Relaxed crystal structures

TmHg2 (P6/mmm), relaxed in r2SCAN:
{"group": "P6/mmm", "cell": {"a": 4.843, "c": 3.392}, "sites": [["Tm", "1a", 0, 0, 0], ["Hg", "2d", "1/3", "2/3", 0.5]]}

ThTl2 (Imma), relaxed in r2SCAN:
{"group": "Imma", "cell": {"a": 4.687, "b": 7.497, "c": 9.768}, "sites": [["Th", "4e", 0, 0.25, 0.0606], ["Tl", "8h", 0, 0.0451, 0.6544]]}
